Relaxed crystal structures

Ir2B3 (P63/mmc), relaxed in r2SCAN:
{"group": "P6_3/mmc", "cell": {"a": 3.111, "c": 12.115}, "sites": [["Ir", "4f", "1/3", "2/3", 0.6389], ["B", "2c", "1/3", "2/3", 0.25], ["B", "4f", "1/3", "2/3", 0.0392]]}

W2B3 (Imm2), relaxed in r2SCAN:
{"group": "Imm2", "cell": {"a": 3.034, "b": 3.081, "c": 10.373}, "sites": [["W", "2a", 0, 0, 0], ["W", "2b", 0, 0.5, 0.2444], ["B", "2a", 0, 0, 0.4128], ["B", "2a", 0, 0, 0.5838], ["B", "2b", 0, 0.5, 0.8215]]}

Ru2B3 (P63/mmc), relaxed in LDA:
{"group": "P6_3/mmc", "cell": {"a": 2.875, "c": 12.665}, "sites": [["Ru", "4f", "1/3", "2/3", 0.6401], ["B", "2c", "1/3", "2/3", 0.25], ["B", "4f", "1/3", "2/3", 0.0308]]}
